Relaxed crystal structures

CaVO3 (Pnma), relaxed in r2SCAN+U:
{"group": "Pnma", "cell": {"a": 14.108, "b": 3.648, "c": 5.371}, "sites": [["Ca", "4c", 0.1745, 0.25, 0.1289], ["V", "4c", 0.4179, 0.25, 0.0792], ["O", "4c", 0.0567, 0.25, 0.464], ["O", "4c", 0.308, 0.25, 0.8896], ["O", "4c", 0.3874, 0.25, 0.3808]]}

CaVO3 (P-1), relaxed in r2SCAN+U:
{"group": "P-1", "cell": {"a": 5.181, "b": 5.254, "c": 5.745, "alpha": 62.97, "beta": 65.97, "gamma": 61.8}, "sites": [["Ca", "2i", 0.1436, 0.1322, 0.0939], ["V", "2i", 0.3544, 0.3322, 0.4599], ["O", "2i", 0.0826, 0.4678, 0.2763], ["O", "2i", 0.3088, 0.9367, 0.7155], ["O", "2i", 0.4925, 0.6859, 0.274]]}
